Relaxed structures from a DFT study of interstitial Cu at the I2 stacking fault on (0001) in ZnO (P63mc)

They can include metastable forms and reference structures, such as a clean host or a free molecule. Learned potentials proposed many of the starting structures, and made any amorphous part.

A guest at one site (CuO120Zn120, charge +1), relaxed in r2SCAN:
241
Lattice="9.7068 -5.6042 0 0 11.2085 0 -1.6178 -0.934 26.0828" pbc="T T T"
Zn 0.001 11.205 0
O 4.856 -2.814 1.94
O 6.476 -0.013 1.944
O 4.852 2.79 1.939
O 0 5.589 1.944
O 3.231 5.591 1.944
O 8.101 -2.817 1.97
O 0.001 -0.01 1.989
O 3.23 -0.013 1.97
O 1.607 2.788 1.969
O 8.086 2.8 1.968
O 6.477 5.591 1.97
O 1.622 8.405 1.968
Zn 0 7.454 2.543
Zn 6.47 -3.739 2.556
Zn 1.618 -0.943 2.598
Zn 4.861 -0.949 2.55
Zn 8.091 -0.942 2.565
Zn 0.001 1.855 2.608
Zn 3.238 1.865 2.556
Zn 6.462 1.853 2.552
Zn 1.616 4.662 2.565
Zn 4.847 4.655 2.55
Zn 8.09 4.661 2.597
Zn 3.245 7.457 2.552
O 6.466 -3.734 4.539
O 4.865 -0.955 4.531
O 8.092 -0.945 4.548
O 6.455 1.843 4.534
O 3.241 1.87 4.539
O 4.843 4.649 4.531
O 1.616 4.659 4.548
O 0.001 7.44 4.524
O 3.253 7.448 4.534
O 1.616 -0.947 4.604
O 0.001 1.837 4.614
O 8.092 4.657 4.604
Zn 3.272 0.006 5.117
Zn 8.085 2.748 5.117
Zn 6.436 5.61 5.117
Zn 1.623 8.352 5.117
Zn 4.848 -2.81 5.171
Zn 8.072 -2.804 5.158
Zn 0 -0.027 5.212
Zn 6.471 -0.018 5.163
Zn 1.636 2.8 5.158
Zn 4.86 2.794 5.171
Zn 0.001 5.584 5.17
Zn 3.237 5.586 5.163
O 3.303 0.025 7.103
O 6.475 -0.023 7.144
O 8.084 2.719 7.1
O 3.232 5.581 7.144
O 6.404 5.63 7.102
O 1.624 8.323 7.1
O 4.838 -2.802 7.153
O 8.067 -2.807 7.151
O 1.641 2.798 7.151
O 4.87 2.802 7.153
O 0 5.577 7.152
O 0 -0.056 7.309
Zn 1.79 -1.038 7.594
Zn 7.918 4.567 7.594
Zn 0 1.922 7.671
Zn 6.449 -3.736 7.78
Zn 4.877 -0.946 7.799
Zn 8.087 -0.933 7.781
Zn 6.458 1.829 7.784
Zn 3.259 1.868 7.78
Zn 1.62 4.671 7.781
Zn 4.83 4.658 7.798
Zn 0 7.443 7.774
Zn 3.249 7.433 7.784
Zn 0 -0.31 9.456
O 1.745 -1.029 9.613
O 7.963 4.575 9.613
O 0 1.96 9.704
O 6.46 -3.739 9.759
O 4.849 -0.934 9.772
O 8.083 -0.903 9.761
O 3.248 1.865 9.759
O 6.457 1.851 9.757
O 1.625 4.701 9.761
O 4.858 4.67 9.772
O 0.001 7.487 9.752
O 3.251 7.455 9.757
Zn 4.839 -2.798 10.409
Zn 7.997 -2.733 10.405
Zn 3.227 0.006 10.413
Zn 6.453 0.003 10.418
Zn 4.869 2.806 10.409
Zn 8.07 2.763 10.407
Zn 1.71 2.872 10.405
Zn 0.001 5.618 10.405
Zn 3.255 5.607 10.418
Zn 6.481 5.61 10.413
Zn 1.638 8.367 10.407
Cu 0.001 1.043 11.289
O 4.851 -2.788 12.386
O 8.077 -2.783 12.403
O 3.251 0.011 12.389
O 6.478 0.017 12.391
O 1.631 2.821 12.403
O 4.856 2.816 12.386
O 8.094 2.822 12.376
O 0 5.619 12.38
O 3.229 5.621 12.391
O 6.456 5.615 12.389
O 1.614 8.426 12.376
O 0.001 0.06 12.792
Zn 3.234 -1.861 13.039
Zn 8.095 0.95 13.036
Zn 4.873 0.954 13.04
Zn 6.474 3.743 13.039
Zn 0 3.764 13.05
Zn 1.613 6.554 13.036
Zn 4.835 6.558 13.04
Zn 6.45 -1.839 13.053
Zn 3.257 3.765 13.053
Zn 0.001 9.327 13.061
Zn 7.955 -4.627 13.19
Zn 1.753 0.977 13.19
O 3.228 -1.85 15.011
O 6.459 -1.846 15.021
O 8.092 0.942 15.006
O 4.861 0.956 15.012
O 0 3.744 15.017
O 3.249 3.758 15.021
O 6.479 3.754 15.01
O 1.616 6.546 15.007
O 4.846 6.56 15.012
O 0.001 9.334 15.043
O 8.05 -4.636 15.126
O 1.658 0.968 15.127
Zn 6.424 -3.693 15.713
Zn 1.61 -0.931 15.682
Zn 4.84 -0.909 15.663
Zn 8.086 -0.924 15.659
Zn 0 1.884 15.688
Zn 3.283 1.911 15.713
Zn 6.483 1.884 15.657
Zn 1.621 4.68 15.66
Zn 4.868 4.695 15.662
Zn 8.098 4.673 15.681
Zn 0 7.468 15.671
Zn 3.224 7.488 15.657
O 1.618 -0.928 17.648
O 4.851 -0.92 17.631
O 8.088 -0.924 17.627
O 6.475 1.879 17.625
O 1.619 4.68 17.628
O 4.857 4.684 17.63
O 8.089 4.676 17.647
O 0 7.476 17.636
O 3.232 7.483 17.626
O 6.457 -3.717 17.669
O 0 1.881 17.655
O 3.251 1.887 17.67
Zn 8.085 -4.66 18.27
Zn 3.238 -1.86 18.274
Zn 6.47 -1.844 18.281
Zn 1.623 0.944 18.271
Zn 4.866 0.943 18.283
Zn 8.089 0.943 18.27
Zn 6.469 3.744 18.272
Zn 0 3.751 18.273
Zn 3.238 3.76 18.281
Zn 1.619 6.547 18.271
Zn 4.841 6.547 18.282
Zn 0 9.344 18.276
O 8.088 -4.666 20.242
O 3.237 -1.864 20.243
O 6.472 -1.858 20.249
O 1.62 0.939 20.244
O 8.089 0.94 20.24
O 0 3.745 20.243
O 3.237 3.746 20.249
O 6.471 3.74 20.242
O 1.618 6.544 20.241
O 4.85 6.543 20.249
O 0 9.344 20.245
O 4.859 0.939 20.251
Zn 6.472 -3.731 20.868
Zn 1.617 -0.928 20.869
Zn 4.852 -0.929 20.876
Zn 8.091 -0.926 20.875
Zn 0 1.873 20.865
Zn 3.236 1.875 20.869
Zn 6.476 1.875 20.877
Zn 1.617 4.677 20.873
Zn 4.857 4.675 20.878
Zn 8.089 4.676 20.87
Zn 0 7.477 20.872
Zn 3.234 7.478 20.877
O 6.473 -3.738 22.843
O 1.615 -0.935 22.844
O 4.853 -0.934 22.849
O 8.09 -0.931 22.849
O -0.002 1.866 22.841
O 3.235 1.868 22.846
O 6.474 1.871 22.849
O 1.618 4.67 22.846
O 8.089 4.67 22.845
O -0.001 7.474 22.846
O 4.858 4.67 22.85
O 3.237 7.472 22.85
Zn 8.089 -4.672 23.469
Zn 3.232 -1.866 23.465
Zn 6.472 -1.871 23.463
Zn 1.615 0.933 23.465
Zn 4.855 0.936 23.463
Zn 8.09 0.936 23.473
Zn 0 3.732 23.462
Zn 3.238 3.737 23.464
Zn 6.475 3.738 23.476
Zn 1.615 6.539 23.465
Zn 4.857 6.538 23.469
Zn -0.002 9.342 23.471
O 8.09 -4.681 25.448
O 3.231 -1.869 25.443
O 6.472 -1.88 25.44
O 1.613 0.927 25.445
O 4.858 0.93 25.441
O 0 3.724 25.44
O 3.241 3.735 25.442
O 1.613 6.534 25.442
O 4.859 6.532 25.448
O 8.09 0.931 25.452
O 6.476 3.734 25.454
O -0.004 9.338 25.451
Zn 4.856 -0.94 26.047
Zn 8.09 -0.943 26.048
Zn 3.235 1.862 26.043
Zn 1.616 4.663 26.047
Zn 3.236 7.467 26.044
Zn 6.477 -3.744 26.068
Zn 1.614 -0.939 26.067
Zn -0.004 1.86 26.067
Zn 6.47 1.867 26.065
Zn 4.857 4.664 26.067
Zn 0.001 7.472 26.066

A guest at one site (CuO120Zn120, charge +1), relaxed in r2SCAN:
241
Lattice="9.7068 -5.6042 0 0 11.2085 0 -1.6178 -0.934 26.0828" pbc="T T T"
Zn 4.86 -2.805 -0.001
Zn 8.093 -2.805 0
Zn 0.003 -0.001 -0.001
Zn 6.477 5.604 0.001
O 4.86 -2.805 1.975
O 8.091 -2.804 1.978
O 0.001 0 1.976
O 3.237 -0.003 1.967
O 6.474 -0.003 1.974
O 1.616 2.798 1.968
O 4.854 2.803 1.973
O 8.092 2.806 1.97
O -0.001 5.603 1.971
O 3.239 5.604 1.973
O 6.474 5.605 1.978
O 1.622 8.407 1.969
Zn 6.475 -3.737 2.601
Zn 1.621 -0.935 2.59
Zn 4.853 -0.936 2.587
Zn 8.091 -0.936 2.594
Zn 0.002 1.867 2.597
Zn 3.235 1.864 2.582
Zn 6.475 1.869 2.58
Zn 1.619 4.667 2.579
Zn 4.856 4.671 2.593
Zn 8.091 4.67 2.597
Zn 0.003 7.474 2.582
Zn 3.239 7.474 2.588
O 6.474 -3.737 4.585
O 1.619 -0.934 4.571
O 4.851 -0.938 4.567
O 8.089 -0.935 4.577
O -0.001 1.87 4.58
O 3.232 1.862 4.561
O 6.476 1.871 4.559
O 1.618 4.666 4.558
O 4.854 4.672 4.576
O 8.088 4.672 4.58
O 0.004 7.479 4.561
O 3.239 7.478 4.568
Zn 4.853 -2.801 5.19
Zn 8.091 -2.8 5.194
Zn 0.004 -0.001 5.182
Zn 3.237 -0.001 5.185
Zn 6.464 0.005 5.168
Zn 1.624 2.803 5.181
Zn 4.852 2.794 5.164
Zn 8.092 2.798 5.181
Zn 0.007 5.611 5.165
Zn 3.228 5.609 5.168
Zn 6.471 5.603 5.194
Zn 1.62 8.407 5.185
O 6.453 0.015 7.15
O 4.844 2.785 7.145
O 0.011 5.621 7.145
O 3.214 5.613 7.15
O 4.859 -2.805 7.178
O 8.09 -2.793 7.191
O 0.005 -0.002 7.17
O 3.239 -0.003 7.168
O 1.625 2.804 7.165
O 8.092 2.796 7.165
O 6.464 5.599 7.191
O 1.623 8.406 7.168
Zn 8.087 -0.891 7.72
Zn 4.816 4.651 7.72
Zn 6.471 -3.735 7.78
Zn 1.627 -0.939 7.777
Zn 4.856 -0.933 7.783
Zn 0.015 1.866 7.763
Zn 3.235 1.861 7.788
Zn 6.465 1.877 7.777
Zn 1.607 4.672 7.777
Zn 8.099 4.659 7.763
Zn 0.006 7.477 7.788
Zn 3.237 7.471 7.783
O 8.083 -0.84 9.702
O 4.77 4.629 9.702
O 6.501 -3.753 9.803
O 1.63 -0.941 9.761
O 4.871 -0.947 9.771
O 3.224 1.849 9.774
O -0.001 1.869 9.761
O 6.461 1.901 9.76
O 1.585 4.663 9.76
O 8.088 4.671 9.761
O 0.012 7.493 9.774
O 3.256 7.464 9.77
Zn 8.124 -2.691 10.207
Zn 6.394 5.519 10.207
Zn 0.008 -0.004 10.345
Zn 4.862 -2.806 10.395
Zn 3.248 -0.018 10.388
Zn 6.461 0.037 10.378
Zn 1.621 2.803 10.388
Zn 4.83 2.79 10.399
Zn 8.091 2.8 10.388
Zn -0.001 5.631 10.399
Zn 3.199 5.595 10.378
Zn 1.641 8.406 10.388
O 8.034 -2.572 12.247
O 6.245 5.538 12.247
O 0.197 -0.113 12.322
Zn 7.416 -4.281 12.388
O 4.895 -2.825 12.394
O 3.307 -0.025 12.377
O 6.465 0.082 12.361
O 1.614 2.796 12.379
O 4.85 2.827 12.383
O 8.093 2.809 12.379
O -0.022 5.595 12.383
O 3.162 5.57 12.361
O 1.676 8.358 12.377
Zn 3.255 -1.879 13.028
Zn 8.094 0.944 13.031
Zn 1.757 0.957 13.014
Zn 4.862 0.983 13.037
Zn 0.013 3.728 13.029
Zn 3.23 3.727 13.031
Zn 6.485 3.73 13.029
Zn 1.581 6.507 13.037
Zn 0.05 9.209 13.014
Zn 6.395 -1.718 13.051
Zn 4.686 6.53 13.051
Cu -0.715 0.413 13.789
O 3.247 -1.874 15.005
O 6.476 -1.861 15.004
O 1.637 0.932 15.015
O 4.859 0.93 15.011
O 8.094 0.934 15.009
O 0.007 3.746 15.002
O 3.238 3.732 15.009
O 6.466 3.726 15.002
O 1.625 6.536 15.011
O 4.85 6.531 15.004
O 0.012 9.326 15.015
O 8.113 -4.683 15.283
Zn 6.438 -3.716 15.667
Zn 1.636 -0.944 15.669
Zn 4.85 -0.93 15.667
Zn 8.097 -0.929 15.662
Zn 3.258 1.871 15.672
Zn 6.473 1.853 15.66
Zn 1.632 4.676 15.66
Zn 4.853 4.662 15.662
Zn 0.009 7.452 15.672
Zn 3.231 7.474 15.667
Zn 0.085 1.947 15.763
Zn 8.064 4.557 15.763
O 6.47 -3.735 17.633
O 1.628 -0.94 17.633
O 4.862 -0.938 17.628
O 8.098 -0.937 17.626
O 3.248 1.864 17.634
O 6.478 1.863 17.625
O 1.625 4.668 17.625
O 4.861 4.665 17.626
O 0.009 7.464 17.634
O 3.243 7.468 17.628
O 0.031 1.881 17.699
O 8.094 4.637 17.699
Zn 8.094 -4.673 18.261
Zn 3.248 -1.875 18.278
Zn 6.48 -1.869 18.278
Zn 1.646 0.919 18.302
Zn 4.864 0.927 18.278
Zn 8.094 0.932 18.276
Zn 3.24 3.734 18.276
Zn 6.455 3.717 18.305
Zn 0.009 3.76 18.306
Zn 1.629 6.533 18.278
Zn 4.859 6.531 18.278
Zn 0.027 9.324 18.301
O 8.095 -4.673 20.235
O 3.245 -1.873 20.242
O 6.479 -1.87 20.242
O 4.862 0.93 20.243
O 8.095 0.931 20.242
O 3.242 3.733 20.241
O 1.626 6.534 20.242
O 4.859 6.534 20.242
O 1.632 0.927 20.262
O 0.007 3.741 20.264
O 6.471 3.728 20.263
O 0.014 9.333 20.261
Zn 6.48 -3.741 20.877
Zn 1.631 -0.941 20.894
Zn 4.861 -0.938 20.882
Zn 8.091 -0.934 20.89
Zn 0.005 1.863 20.877
Zn 3.249 1.868 20.887
Zn 6.478 1.859 20.891
Zn 1.63 4.669 20.891
Zn 4.855 4.67 20.889
Zn 8.096 4.669 20.876
Zn 0.007 7.462 20.887
Zn 3.244 7.469 20.882
O 6.476 -3.739 22.846
O 0.004 1.865 22.848
O 8.094 4.668 22.847
O 3.242 7.469 22.85
O 1.625 -0.938 22.86
O 4.859 -0.937 22.85
O 8.092 -0.936 22.856
O 3.243 1.867 22.855
O 6.477 1.864 22.857
O 1.625 4.668 22.857
O 4.857 4.669 22.855
O 0.006 7.467 22.854
Zn 8.093 -4.673 23.479
Zn 3.244 -1.873 23.485
Zn 6.475 -1.874 23.483
Zn 1.623 0.933 23.48
Zn 4.859 0.929 23.486
Zn 8.095 0.931 23.487
Zn 0.005 3.732 23.48
Zn 3.242 3.734 23.489
Zn 6.478 3.735 23.481
Zn 1.625 6.537 23.485
Zn 4.86 6.537 23.484
Zn 0.002 9.338 23.48
O 8.091 -4.673 25.452
O 3.241 -1.872 25.456
O 6.474 -1.872 25.455
O 1.622 0.933 25.453
O 4.857 0.931 25.458
O 8.093 0.932 25.458
O 0.004 3.734 25.454
O 3.241 3.735 25.46
O 6.475 3.737 25.454
O 1.623 6.537 25.457
O 4.859 6.536 25.455
O 0.001 9.34 25.453
Zn 1.621 -0.937 26.073
Zn 4.858 -0.938 26.08
Zn 0.002 1.865 26.074
Zn 3.238 1.866 26.079
Zn 6.475 1.869 26.076
Zn -1.615 4.667 26.077
Zn 1.622 4.669 26.079
Zn 0.005 7.472 26.077

A guest at one site (CuO120Zn120, charge +1), relaxed in r2SCAN:
241
Lattice="9.7068 -5.6042 0 0 11.2085 0 -1.6178 -0.934 26.0828" pbc="T T T"
O 4.853 -2.8 1.951
O 8.089 -2.798 1.953
O -0.002 0 1.95
O 3.237 0 1.962
O 6.473 0.002 1.958
O 1.618 2.8 1.96
O 4.854 2.802 1.969
O 8.088 2.8 1.957
O -0.004 5.607 1.955
O 3.238 5.606 1.96
O 6.472 5.604 1.961
O 1.614 8.405 1.954
Zn 6.471 -3.731 2.562
Zn 1.613 -0.935 2.563
Zn 4.858 -0.936 2.569
Zn 8.088 -0.933 2.575
Zn -0.005 1.866 2.566
Zn 3.234 1.867 2.576
Zn 6.475 1.867 2.578
Zn 1.614 4.673 2.559
Zn 4.854 4.673 2.576
Zn 8.093 4.667 2.569
Zn -0.001 7.473 2.576
Zn 3.235 7.478 2.566
O 6.471 -3.728 4.543
O 1.611 -0.937 4.543
O -0.009 1.862 4.548
O 1.612 4.674 4.54
O 3.237 7.484 4.548
O 4.865 -0.938 4.552
O 8.089 -0.933 4.558
O 3.232 1.864 4.566
O 6.476 1.866 4.564
O 4.856 4.676 4.566
O 8.099 4.663 4.552
O -0.001 7.472 4.558
Zn 3.236 -0.021 5.137
Zn 1.602 2.809 5.141
Zn 4.856 2.801 5.15
Zn 3.222 5.615 5.141
Zn 6.491 5.615 5.137
Zn 4.857 -2.805 5.171
Zn 8.087 -2.802 5.165
Zn 0.004 -0.001 5.171
Zn 6.474 -0.003 5.177
Zn 8.094 2.802 5.177
Zn 0 5.605 5.166
Zn 1.617 8.409 5.165
O 8.087 -2.802 7.148
O 3.239 -0.045 7.125
O 1.595 2.812 7.128
O 3.216 5.62 7.128
O 6.512 5.624 7.125
O 1.617 8.409 7.148
O 4.859 -2.811 7.157
O 0.011 0 7.157
O 6.473 0 7.168
O 4.849 2.805 7.153
O 8.09 2.802 7.168
O 0.002 5.603 7.151
Zn 3.193 1.816 7.646
Zn 4.878 4.734 7.646
Zn 6.479 -3.729 7.781
Zn 1.616 -0.943 7.781
Zn 4.859 -0.946 7.769
Zn 8.099 -0.939 7.759
Zn -0.009 1.868 7.766
Zn 6.465 1.872 7.756
Zn 1.616 4.672 7.765
Zn 8.103 4.673 7.769
Zn 0.01 7.467 7.759
Zn 3.232 7.481 7.766
O 8.146 -0.986 9.747
O 6.689 1.743 9.747
O 3.032 1.769 9.677
Cu 3.897 3.355 9.675
O 4.837 4.897 9.677
O 0.074 7.45 9.747
O 6.462 -3.732 9.765
O 1.61 -0.927 9.765
O 4.856 -0.928 9.761
O -0.056 1.842 9.75
O 1.626 4.666 9.763
O 8.086 4.666 9.761
O 3.231 7.535 9.75
Zn 4.858 -2.802 10.4
Zn 8.07 -2.83 10.414
Zn 6.53 -0.157 10.389
Zn 0.003 -0.003 10.4
Zn 3.236 -0.038 10.418
Zn 1.475 2.798 10.446
Zn 8.255 2.831 10.389
Zn 0.006 5.602 10.399
Zn 6.505 5.624 10.418
Zn 3.168 5.731 10.447
Zn 1.633 8.438 10.414
Zn 5.518 2.42 10.966
O 4.847 -2.795 12.383
O 8.081 -2.788 12.392
O -0.008 0.003 12.383
O 3.228 -0.003 12.396
O 6.447 0.018 12.373
O 1.605 2.806 12.403
O 8.062 2.815 12.372
O -0.014 5.613 12.38
O 3.226 5.615 12.403
O 6.471 5.613 12.396
O 1.602 8.408 12.392
O 4.909 2.771 12.651
Zn 8.098 -4.65 13.04
Zn 3.223 -1.885 13.04
Zn 6.461 -1.87 13.042
Zn 1.605 0.932 13.042
Zn 8.081 0.939 13.034
Zn -0.016 3.754 13.049
Zn 3.211 3.751 13.038
Zn 1.595 6.545 13.049
Zn 4.849 6.552 13.043
Zn -0.003 9.351 13.041
Zn 4.821 0.815 13.18
Zn 6.559 3.825 13.181
O 8.092 -4.664 15.01
O 3.232 -1.873 15.01
O 6.466 -1.866 15.009
O 1.617 0.937 15.011
O 8.076 0.942 15.002
O -0.008 3.745 15.014
O 3.228 3.741 15.014
O 1.607 6.541 15.014
O 4.852 6.539 15.011
O -0.004 9.345 15.009
O 4.848 0.91 15.107
O 6.49 3.754 15.107
Zn 6.471 -3.737 15.659
Zn 4.846 -0.975 15.704
Zn 1.619 -0.932 15.658
Zn 8.081 -0.927 15.659
Zn 0.001 1.878 15.658
Zn 3.22 1.881 15.679
Zn 6.474 1.867 15.693
Zn 1.611 4.675 15.662
Zn 4.834 4.678 15.68
Zn 8.121 4.698 15.704
Zn -0.01 7.477 15.659
Zn 3.228 7.467 15.658
O 6.47 -3.734 17.624
O 1.616 -0.933 17.623
O 8.085 -0.93 17.623
O -0.002 1.872 17.623
O 3.228 1.873 17.64
O 1.614 4.673 17.626
O 4.846 4.675 17.641
O -0.005 7.475 17.623
O 3.231 7.473 17.623
O 4.85 -0.944 17.657
O 6.47 1.869 17.653
O 8.096 4.679 17.658
Zn 8.089 -4.657 18.279
Zn 3.224 -1.873 18.278
Zn 6.477 -1.87 18.278
Zn 1.611 0.933 18.271
Zn 4.846 0.934 18.273
Zn 8.091 0.934 18.277
Zn -0.003 3.74 18.265
Zn 3.228 3.741 18.278
Zn 6.469 3.743 18.273
Zn 1.614 6.54 18.266
Zn 4.851 6.546 18.271
Zn 0.005 9.338 18.278
O 8.088 -4.665 20.243
O 3.23 -1.868 20.243
O 6.472 -1.868 20.242
O 1.614 0.935 20.237
O 4.85 0.935 20.24
O 8.089 0.935 20.242
O -0.002 3.738 20.232
O 3.232 3.739 20.243
O 6.469 3.74 20.241
O 1.615 6.54 20.233
O 4.851 6.542 20.237
O 0.001 9.341 20.242
Zn 6.468 -3.735 20.875
Zn 1.616 -0.93 20.876
Zn 4.851 -0.933 20.869
Zn 8.09 -0.933 20.874
Zn 0 1.873 20.874
Zn 3.232 1.869 20.872
Zn 6.468 1.87 20.868
Zn 1.614 4.673 20.871
Zn 4.851 4.673 20.871
Zn 8.088 4.673 20.87
Zn 0 7.473 20.873
Zn 3.232 7.472 20.873
O 6.469 -3.735 22.844
O 1.616 -0.931 22.845
O 4.852 -0.932 22.84
O 8.089 -0.934 22.843
O 0 1.871 22.844
O 3.233 1.869 22.842
O 6.469 1.869 22.84
O 1.616 4.671 22.842
O 4.851 4.671 22.841
O 8.088 4.672 22.841
O -0.001 7.474 22.843
O 3.234 7.473 22.843
Zn 8.088 -4.669 23.466
Zn 3.235 -1.866 23.467
Zn 6.469 -1.866 23.466
Zn 1.617 0.936 23.473
Zn 4.851 0.936 23.468
Zn 8.086 0.936 23.465
Zn -0.001 3.738 23.472
Zn 3.234 3.737 23.469
Zn 6.469 3.737 23.465
Zn 1.616 6.539 23.468
Zn 4.851 6.538 23.469
Zn -0.001 9.342 23.468
O 8.089 -4.668 25.441
O 3.235 -1.866 25.442
O 6.469 -1.866 25.44
O 1.619 0.936 25.447
O 4.851 0.936 25.443
O 8.086 0.935 25.439
O -0.001 3.737 25.447
O 3.235 3.736 25.445
O 6.469 3.736 25.44
O 1.616 6.538 25.442
O 4.853 6.537 25.443
O 0.001 9.342 25.442
Zn 3.235 -3.735 26.057
Zn 6.471 -3.733 26.058
Zn 1.618 -0.933 26.064
Zn 4.853 -0.932 26.062
Zn 8.086 -0.931 26.06
Zn -0.001 1.868 26.063
Zn 3.236 1.869 26.07
Zn 6.47 1.868 26.062
Zn 1.619 4.671 26.063
Zn 4.853 4.67 26.064
Zn 8.087 4.671 26.055
Zn -0.003 7.472 26.059
